Relaxed structures: Cmcm BaPd(010) on Fm-3m YB12(110)

6 cells of BaPd(010) on 3 of YB12(110), with [001] along [1-1-2]; the film is strained by −0.6% and −1.6% in the plane and +1.6% along its normal. The learned potential PET-MAD placed the film on the substrate, for up to three pairs of terminations. DFT then relaxed up to 6 Å on each side of the interface, with the rest of the substrate held and the rest of the film rigid, and the same atoms of each slab alone.

The interface (144 B, 24 Ba, 24 Pd and 12 Y atoms), relaxed in r2SCAN+rVV10:
204
Lattice="5.2946 7.4878 0 -10.5893 7.4878 0 0 0 33.6" pbc="T T F"
Y -10.579 7.489 6.555
Y -5.284 7.489 6.555
Y 0.011 7.489 6.555
B -3.547 3.746 6.741
B -1.731 3.742 6.743
B 1.748 3.746 6.741
B -7.025 11.23 6.743
B -3.547 11.234 6.741
B -1.731 11.23 6.743
B -0.851 2.389 7.228
B 0.855 2.404 7.239
B -6.146 5.099 7.232
B -4.442 5.086 7.24
B -0.851 5.099 7.232
B 0.852 5.086 7.24
B -6.145 9.877 7.228
B -4.44 9.892 7.239
B -0.851 9.877 7.228
B 0.855 9.892 7.239
B -6.146 12.587 7.232
B -4.442 12.573 7.24
B -7.968 7.49 7.258
B -2.673 7.49 7.258
B 2.621 7.49 7.258
B -0.015 3.744 8.115
B -8.848 6.278 8.111
B -7.028 6.311 8.1
B -3.553 6.278 8.111
B -1.733 6.311 8.1
B 1.742 6.278 8.111
B 3.562 6.311 8.1
B -8.847 8.7 8.114
B -7.027 8.666 8.101
B -3.553 8.7 8.114
B -1.733 8.666 8.101
B 1.742 8.7 8.114
B 3.562 8.666 8.101
B -5.31 11.232 8.115
B -0.015 11.232 8.115
Y -2.646 3.743 9.133
B -9.725 7.489 9.121
B -6.143 7.489 9.127
B -4.43 7.489 9.121
B -0.848 7.489 9.127
B 0.865 7.489 9.121
B 4.446 7.489 9.127
Y -7.941 11.23 9.133
Y -2.646 11.23 9.133
B -1.762 1.297 9.916
B -0.005 3.745 9.862
B -7.056 6.193 9.916
B -3.529 6.189 9.918
B -1.761 6.193 9.916
B 1.765 6.189 9.918
B 3.534 6.193 9.916
B -8.826 8.786 9.921
B -7.056 8.785 9.916
B -3.532 8.786 9.921
B -1.762 8.785 9.916
B 1.763 8.786 9.921
B -5.3 11.233 9.862
B -0.005 11.233 9.862
B -3.529 13.677 9.918
B -0.89 2.489 10.767
B 0.889 2.492 10.767
B -6.186 5 10.767
B -4.404 4.999 10.767
B -0.891 5 10.767
B 0.89 4.999 10.767
B -7.943 7.488 10.788
B -2.648 7.488 10.788
B 2.646 7.488 10.788
B -6.185 9.976 10.767
B -4.405 9.979 10.767
B -0.89 9.976 10.767
B 0.889 9.979 10.767
B -6.186 12.488 10.767
B -4.404 12.487 10.767
Y -0.02 7.504 11.61
B -1.783 3.726 11.735
B 1.794 3.708 11.697
Y -5.324 7.501 11.658
B -7.059 11.22 11.743
B -3.534 11.235 11.738
B -1.796 11.272 11.694
Y -5.284 14.958 11.706
B -3.524 3.772 11.755
B -4.424 5.14 12.528
B -2.549 7.542 12.545
B -4.436 9.892 12.513
B -6.171 12.576 12.514
B -0.884 2.389 12.575
B 0.895 2.415 12.577
B -6.184 5.024 12.605
B -0.893 5.021 12.551
B 0.904 4.953 12.578
B -7.905 7.462 12.566
B 2.531 7.457 12.584
B -6.199 9.886 12.554
B 0.926 9.949 12.558
B -0.87 10.055 12.551
B -4.39 12.559 12.554
B -5.303 11.238 13.257
B -0.036 3.709 13.414
B -5.135 3.778 13.402
B -1.805 6.194 13.434
B 3.524 6.242 13.45
B -3.593 6.387 13.383
B -3.578 8.719 13.398
B -1.783 8.899 13.366
B 1.781 6.084 13.509
B -8.857 6.271 13.506
B -7.008 6.263 13.532
B -8.859 8.642 13.491
B -7.01 8.665 13.508
B 3.529 8.669 13.499
B 1.795 8.794 13.501
B 0.824 7.453 13.999
B -0.9 7.595 14.09
Y -7.967 11.118 14.206
Y -2.573 3.783 14.266
Y -2.638 11.294 14.256
B -9.803 7.417 14.569
B 4.302 7.418 14.585
B -4.317 7.554 14.647
B -6.13 7.495 14.762
B -5.297 11.297 14.867
B -5.013 3.65 15.11
B -0.003 3.691 15.119
B 3.25 6.022 15.224
B -3.353 6.15 15.19
B -1.556 6.351 15.169
B -1.61 8.883 15.165
B -3.426 9.027 15.233
B 1.357 6.419 15.309
B 1.433 8.347 15.319
B 3.285 8.763 15.316
B -7.051 8.901 15.332
B -6.997 6.045 15.367
B -8.807 8.658 15.36
B -3.514 13.662 15.385
B 0.14 9.357 15.747
B 0.624 2.301 15.758
B -0.107 5.447 15.755
B -2.703 7.592 15.79
B -4.304 4.948 15.933
B -6.147 10.279 15.939
B -4.414 10.33 15.912
B -6.278 12.223 15.884
B -4.534 12.322 15.998
B -1.014 2.547 16.1
B -6.034 4.689 16.058
B -0.941 10.4 16.109
B 2.556 7.34 16.233
B -7.662 7.47 16.192
B -0.783 4.192 16.589
Ba 5.237 7.45 17.564
Ba 2.047 4.152 17.676
Ba -4.907 8.042 17.655
Pd -5.482 11.317 17.844
Ba -3.583 2.588 17.872
Ba -0.83 7.094 17.955
Pd -4.762 5.195 18.068
Ba -2.531 12.144 18.194
Pd -7.75 7.96 18.383
Pd -0.717 3.241 18.482
Pd 2.279 7.15 18.469
Pd -6.527 9.978 19.98
Pd -3.304 6.917 20.053
Pd -1.836 9.172 20.105
Pd -1.791 1.321 20.342
Pd 0.648 5.154 20.314
Pd -0.206 11.355 20.387
Pd -9.056 6.499 20.5
Ba 3.809 5.638 20.909
Ba 1.145 2.029 21.112
Ba -2.39 4.384 21.133
Ba -6.047 6.901 21.14
Ba 0.481 8.152 21.405
Ba -3.685 10.759 21.384
Ba 0.651 5.068 23.78
Ba -2.879 7.564 23.78
Ba 3.299 8.812 23.78
Ba -6.408 10.06 23.78
Ba -0.231 11.308 23.78
Ba -3.761 13.804 23.78
Pd 1.096 1.953 24.623
Pd -2.434 4.449 24.623
Pd 3.743 5.697 24.623
Pd -5.964 6.945 24.623
Pd 0.213 8.193 24.623
Pd -3.316 10.688 24.623
Pd 2.423 3.827 26.165
Pd -1.106 6.323 26.165
Pd 5.071 7.571 26.165
Pd -4.636 8.818 26.165
Pd 1.541 10.066 26.165
Pd -1.989 12.562 26.165
Ba -0.666 3.203 27.141
Ba -4.195 5.699 27.141
Ba 1.982 6.947 27.141
Ba -7.725 8.195 27.141
Ba -1.548 9.443 27.141
Ba -5.078 11.939 27.141

The strained slab of Cmcm BaPd(010) alone (24 Ba and 24 Pd atoms), relaxed in r2SCAN+rVV10:
48
Lattice="5.2946 7.4878 0 -10.5893 7.4878 0 0 0 22.4" pbc="T T F"
Ba 2.395 3.804 6.535
Ba -1.134 6.302 6.535
Ba 5.039 7.549 6.536
Ba -4.665 8.793 6.535
Ba 1.51 10.05 6.535
Ba -2.022 12.54 6.535
Pd -0.7 3.176 7.516
Pd -4.223 5.685 7.514
Pd 1.952 6.927 7.516
Pd -7.76 8.17 7.516
Pd -1.579 9.417 7.516
Pd -5.111 11.913 7.518
Pd 0.624 5.052 9.057
Pd -2.905 7.547 9.066
Pd 3.27 8.797 9.064
Pd -6.436 10.042 9.06
Pd -0.257 11.296 9.057
Pd -3.791 13.785 9.062
Ba 1.067 1.932 9.893
Ba -2.464 4.43 9.893
Ba 3.713 5.675 9.894
Ba -5.993 6.923 9.893
Ba 0.185 8.172 9.893
Ba -3.345 10.666 9.892
Ba 0.623 5.05 12.505
Ba -2.907 7.546 12.505
Ba 3.27 8.794 12.505
Ba -6.437 10.042 12.505
Ba -0.26 11.29 12.505
Ba -3.789 13.786 12.505
Pd 1.067 1.934 13.348
Pd -2.462 4.43 13.348
Pd 3.715 5.678 13.348
Pd -5.992 6.926 13.348
Pd 0.185 8.174 13.348
Pd -3.345 10.67 13.348
Pd 2.395 3.808 14.889
Pd -1.135 6.304 14.889
Pd 5.042 7.552 14.889
Pd -4.665 8.8 14.889
Pd 1.512 10.048 14.889
Pd -2.017 12.544 14.889
Ba -0.694 3.185 15.865
Ba -4.224 5.681 15.865
Ba 1.953 6.929 15.865
Ba -7.754 8.176 15.865
Ba -1.577 9.424 15.865
Ba -5.106 11.92 15.865

The interface (144 B, 24 Ba, 24 Pd and 12 Y atoms), relaxed in r2SCAN+rVV10:
204
Lattice="5.2946 7.4878 0 -10.5893 7.4878 0 0 0 34.56" pbc="T T F"
B 0.913 2.872 6.914
B -4.38 4.621 6.913
B 0.915 4.621 6.913
B -4.382 10.36 6.914
B 0.913 10.36 6.914
B -4.38 12.109 6.913
B -0.61 2.211 7.094
B -5.902 5.285 7.091
B -0.607 5.285 7.091
B -8.382 7.486 7.073
B -3.087 7.486 7.073
B 2.207 7.486 7.073
B -5.905 9.699 7.094
B -0.61 9.699 7.094
B -5.902 12.773 7.091
B -6.999 6.464 7.517
B -1.704 6.464 7.517
B 3.591 6.464 7.517
B -7 8.516 7.522
B -1.705 8.516 7.522
B 3.589 8.516 7.522
B -3.548 6.007 7.636
B 1.747 6.007 7.636
B -8.849 8.965 7.626
B -3.554 8.965 7.626
B 1.74 8.965 7.626
B -3.548 13.495 7.636
B -0.262 3.748 7.821
B -5.556 11.236 7.821
B -0.262 11.236 7.821
B -9.621 7.487 8.423
B -4.326 7.487 8.423
B 0.968 7.487 8.423
Y -2.649 3.742 8.645
Y 2.646 3.742 8.645
B -6.051 7.487 8.563
B -0.756 7.487 8.563
B 4.539 7.487 8.563
Y -2.649 11.229 8.645
B -8.803 8.819 9.448
B -3.509 8.819 9.448
B 1.786 8.819 9.448
B -0.144 3.746 9.546
B -3.51 6.156 9.451
B 1.784 6.156 9.451
B -7.028 6.271 9.456
B -1.733 6.271 9.456
B 3.561 6.272 9.456
B -7.022 8.703 9.461
B -1.727 8.703 9.461
B 3.567 8.703 9.461
B -5.438 11.233 9.546
B -0.144 11.233 9.546
B -3.51 13.643 9.451
B 0.889 2.504 10.323
B -4.408 4.986 10.326
B 0.887 4.986 10.326
B -8.012 7.488 10.322
B -2.718 7.488 10.322
B 2.577 7.488 10.322
B -4.406 9.992 10.323
B 0.889 9.992 10.323
B -4.408 12.474 10.326
B -0.896 2.414 10.363
B -6.194 5.075 10.36
B -0.899 5.075 10.36
B -6.191 9.902 10.363
B -0.896 9.902 10.363
B -6.194 12.562 10.36
Y 0 0 11.214
B -3.506 3.744 11.214
B -1.789 3.744 11.214
B 1.789 3.744 11.214
Y -5.295 7.488 11.214
Y 0 7.488 11.214
B -7.084 11.232 11.214
B -3.506 11.232 11.214
B -1.789 11.232 11.214
B -0.923 2.465 12.147
B 0.87 2.517 12.137
B -6.215 5.037 12.136
B -4.423 4.98 12.132
B -0.921 5.026 12.145
B 0.872 4.974 12.133
B -8.005 7.491 12.079
B -2.709 7.485 12.07
B 2.587 7.485 12.074
B -6.221 9.948 12.146
B -0.92 9.943 12.14
B -4.424 10 12.135
B 0.868 10.002 12.127
B -6.219 12.514 12.143
B -4.425 12.458 12.136
B 1.753 8.79 12.949
B -1.764 1.255 13.005
B -7.045 6.249 12.997
B -3.539 6.192 12.971
B -1.761 6.236 13.006
B 1.757 6.175 12.973
B 3.532 6.23 13.001
B -1.754 8.726 12.998
B -8.831 8.803 12.971
B -7.059 8.752 13.026
B -3.533 8.789 12.975
B -0.098 11.24 13.041
B -3.529 13.664 12.968
B -0.085 3.747 13.052
B -5.398 11.23 13.053
Y -2.679 3.755 13.792
Y 2.631 3.752 13.825
B -9.664 7.489 13.843
B -6.072 7.504 13.823
B -0.79 7.476 13.826
B 4.504 7.478 13.806
Y -2.669 11.216 13.776
B -4.367 7.495 13.882
B 0.923 7.481 13.86
B -3.481 6.171 14.748
B -8.771 8.785 14.746
B 1.812 8.812 14.692
B -3.482 13.67 14.723
B -0.178 3.735 14.827
B 1.791 6.178 14.756
B -6.963 6.416 14.846
B -1.7 8.571 14.846
B 3.614 8.556 14.847
B -3.484 8.812 14.761
B -5.5 11.235 14.82
B -0.2 11.244 14.81
B -1.691 6.383 14.867
B 3.594 6.424 14.873
B -6.966 8.551 14.905
B -4.334 4.929 15.623
B 2.458 7.523 15.62
B -0.788 9.832 15.642
B 0.901 9.96 15.613
B -4.331 10.059 15.646
B -4.399 12.478 15.608
B -0.774 2.319 15.673
B 0.93 2.479 15.671
B 0.921 4.975 15.684
B -0.798 5.121 15.728
B -6.034 5.197 15.704
B -8.099 7.456 15.657
B -2.787 7.486 15.703
B -6.095 12.638 15.738
B -6.047 9.868 15.79
B -1.648 3.699 16.105
B -1.617 11.201 16.1
B -6.95 11.234 16.247
B -3.262 11.398 16.241
B -3.324 3.681 16.279
B 1.916 3.73 16.32
Y -10.478 7.477 16.436
Y 0.075 7.484 16.431
Y -5.18 7.521 16.462
Pd -6.969 5.113 17.775
Pd 1.338 9.813 17.885
Ba 2.497 6.197 18.273
Ba -7.701 8.801 18.281
Ba -3.378 5.515 18.404
Ba -1.915 9.475 18.391
Ba -0.335 3.309 18.526
Ba -4.942 11.664 18.544
Pd -0.631 6.393 19.445
Pd -10.575 7.494 19.369
Pd -4.616 8.58 19.569
Pd -6.057 6.424 19.912
Pd 2.65 3.772 20.061
Pd 0.694 8.513 20.196
Pd 1.185 1.822 21.182
Pd -2.059 4.54 21.172
Pd -3.208 10.514 21.185
Pd -6.459 13.199 21.208
Ba -5.288 3.793 21.358
Ba -8.701 6.252 21.625
Ba 3.435 8.79 21.63
Ba -2.575 7.533 21.748
Ba 0.895 5.193 21.945
Ba -6.168 9.867 21.968
Ba 1.342 1.915 24.455
Ba -2.188 4.411 24.455
Ba 3.99 5.659 24.455
Ba -5.717 6.907 24.455
Ba 0.46 8.155 24.455
Ba -3.07 10.651 24.455
Pd -1.743 1.296 25.298
Pd -5.273 3.792 25.298
Pd 0.905 5.04 25.298
Pd -8.802 6.287 25.298
Pd -2.625 7.535 25.298
Pd -6.155 10.031 25.298
Pd -0.415 3.17 26.84
Pd -3.945 5.665 26.84
Pd 2.232 6.913 26.84
Pd -7.475 8.161 26.84
Pd -1.298 9.409 26.84
Pd -4.828 11.905 26.84
Ba 0.025 0.05 27.816
Ba -3.504 2.546 27.816
Ba 2.673 3.794 27.816
Ba -7.034 5.042 27.816
Ba -0.857 6.29 27.816
Ba -4.387 8.786 27.816

The interface (144 B, 24 Ba, 24 Pd and 12 Y atoms), relaxed in r2SCAN+rVV10:
204
Lattice="5.2946 7.4878 0 -10.5893 7.4878 0 0 0 35.84" pbc="T T F"
B -0.635 2.069 7.129
B -5.93 9.557 7.129
B -0.635 9.557 7.129
B 1.001 2.271 7.2
B -4.294 9.759 7.2
B 1.001 9.759 7.2
B -6.963 8.42 7.592
B -1.668 8.42 7.592
B 3.627 8.42 7.592
B 0.039 3.433 7.669
B -5.256 10.92 7.669
B 0.039 10.92 7.669
B -8.583 8.607 7.769
B -3.289 8.607 7.769
B 2.006 8.607 7.769
Y -2.607 3.713 8.512
Y -7.902 11.2 8.512
Y -2.607 11.2 8.512
B -6.124 7.44 8.745
B -0.83 7.44 8.745
B 4.465 7.44 8.745
B -9.611 7.45 8.791
B -4.316 7.45 8.791
B 0.979 7.45 8.791
B -5.298 3.746 9.332
B -0.003 3.746 9.332
B -5.298 11.234 9.332
B -1.833 1.356 9.408
B -3.456 6.111 9.384
B 1.839 6.111 9.384
B -7.059 6.154 9.42
B -1.764 6.154 9.42
B 3.531 6.154 9.42
B -7.128 8.844 9.408
B -1.833 8.844 9.408
B -3.456 13.599 9.384
B -8.845 8.839 9.52
B -3.551 8.839 9.52
B 1.744 8.839 9.52
B -4.351 4.905 10.231
B 0.943 4.905 10.231
B -4.351 12.393 10.231
B -0.934 2.568 10.265
B 0.875 2.557 10.328
B -6.182 4.933 10.259
B -0.887 4.933 10.259
B -7.969 7.504 10.275
B -2.674 7.504 10.275
B 2.621 7.504 10.275
B -4.42 10.045 10.328
B 0.875 10.045 10.328
B -6.228 10.056 10.265
B -0.934 10.056 10.265
B -6.182 12.421 10.259
Y -5.295 7.483 11.197
Y -0.001 7.483 11.197
Y -5.295 14.971 11.197
B -3.503 3.745 11.279
B -1.789 3.745 11.27
B 1.792 3.745 11.279
B -7.084 11.233 11.27
B -3.503 11.233 11.279
B -1.789 11.233 11.27
B -0.871 2.447 12.05
B -4.417 5.044 12.039
B 0.878 5.044 12.039
B -7.943 7.481 12.015
B -2.648 7.481 12.015
B 2.646 7.481 12.015
B -6.165 9.935 12.05
B -0.871 9.935 12.05
B -4.417 12.532 12.039
B 0.891 2.467 12.096
B -6.181 5.036 12.056
B -0.887 5.036 12.056
B -4.404 9.955 12.096
B 0.891 9.955 12.096
B -6.181 12.524 12.056
B -1.746 1.25 12.943
B -7.046 6.237 12.908
B 1.756 6.226 12.921
B -3.546 6.253 12.899
B -1.751 6.263 12.891
B 3.546 6.257 12.895
B -7.034 8.716 12.931
B -1.75 8.744 12.911
B -3.539 13.727 12.878
B -5.293 3.746 12.954
B -0.01 3.738 12.977
B -8.814 8.74 12.954
B -3.532 8.753 12.95
B 1.774 8.75 12.952
B -5.327 11.229 12.965
Y -2.655 3.748 13.848
B -9.723 7.47 13.803
B -6.129 7.479 13.821
B -4.433 7.494 13.822
B -0.85 7.522 13.806
B 0.862 7.504 13.797
B 4.46 7.49 13.807
Y -7.925 11.189 13.829
Y -2.636 11.227 13.896
B -5.268 3.739 14.673
B -7.005 6.22 14.683
B -3.542 6.242 14.68
B 1.734 6.237 14.699
B -1.755 6.277 14.655
B 3.544 6.271 14.681
B -3.563 8.758 14.743
B -1.743 8.783 14.717
B -5.375 11.208 14.714
B -3.521 13.699 14.656
B -0.016 3.713 14.755
B -8.83 8.675 14.75
B -7.018 8.7 14.751
B 1.759 8.733 14.764
B 3.57 8.686 14.782
B -6.144 5.006 15.533
B -4.391 5.019 15.545
B -0.866 5.104 15.477
B -4.408 12.501 15.489
B -6.156 12.575 15.527
B 0.874 2.365 15.635
B 0.832 5.071 15.63
B -7.914 7.421 15.603
B 2.605 7.438 15.637
B -2.657 7.523 15.577
B -0.822 2.369 15.697
B -6.152 9.873 15.671
B -4.436 9.929 15.685
B -0.857 9.979 15.667
B 0.897 9.959 15.67
B 1.787 3.685 16.233
B -1.635 3.778 16.267
Y -0.03 7.485 16.278
B -7.055 11.215 16.297
B -3.387 3.742 16.377
Y -5.258 7.382 16.404
B -3.569 11.232 16.429
Y -5.276 14.878 16.43
B -1.816 11.28 16.453
B -0.504 5.058 17.196
B -8.022 6.847 17.155
B 2.786 6.865 17.2
B -2.546 7.087 17.164
B -4.662 12.431 17.256
B -6.396 12.473 17.303
B 1.11 4.699 17.436
B -6.008 4.803 17.373
B -4.335 4.801 17.383
B -3.101 5.745 18.034
B 2.579 5.224 18.097
B -7.295 5.584 18.054
B -1.517 6.212 18.058
B -3.616 13.462 18.172
B 3.703 6.461 18.438
Ba -8.078 9.312 18.532
Ba -2.377 9.795 18.899
Ba -1.766 2.973 18.979
Ba 0.983 7.118 19.622
Ba -5.592 11.805 19.845
Pd 1.632 4.216 19.941
Pd 4.688 7.553 19.938
Ba -5.115 5.703 19.977
Pd -2.077 6.216 20.14
Pd -2.803 13.065 20.154
Pd -5.337 8.83 20.531
Pd 0.62 10.079 20.872
Pd 0.431 2.154 21.443
Pd 2.949 5.819 21.898
Pd -0.862 8.097 21.896
Pd -3.122 4.489 22.104
Pd -6.907 7.138 22.107
Pd -3.898 10.786 22.085
Ba -0.146 5.052 22.702
Ba 2.674 8.862 22.706
Ba -7.281 10.167 22.71
Ba -4.569 14.033 22.714
Ba -3.679 7.684 22.846
Ba -1.09 11.4 22.949
Ba 0.296 2.043 25.398
Ba -3.234 4.539 25.398
Ba 2.944 5.787 25.398
Ba -6.763 7.035 25.398
Ba -0.586 8.283 25.398
Ba -4.116 10.778 25.398
Pd -0.141 5.167 26.241
Pd -3.671 7.663 26.241
Pd 2.506 8.911 26.241
Pd -7.201 10.159 26.241
Pd -1.024 11.407 26.241
Pd -4.554 13.903 26.241
Pd -1.461 3.297 27.782
Pd -4.991 5.793 27.782
Pd 1.186 7.041 27.782
Pd -8.521 8.289 27.782
Pd -2.344 9.537 27.782
Pd -5.873 12.033 27.782
Ba 1.627 3.921 28.759
Ba -1.903 6.417 28.759
Ba 4.274 7.665 28.759
Ba -5.433 8.913 28.759
Ba 0.744 10.161 28.759
Ba -2.785 12.657 28.759
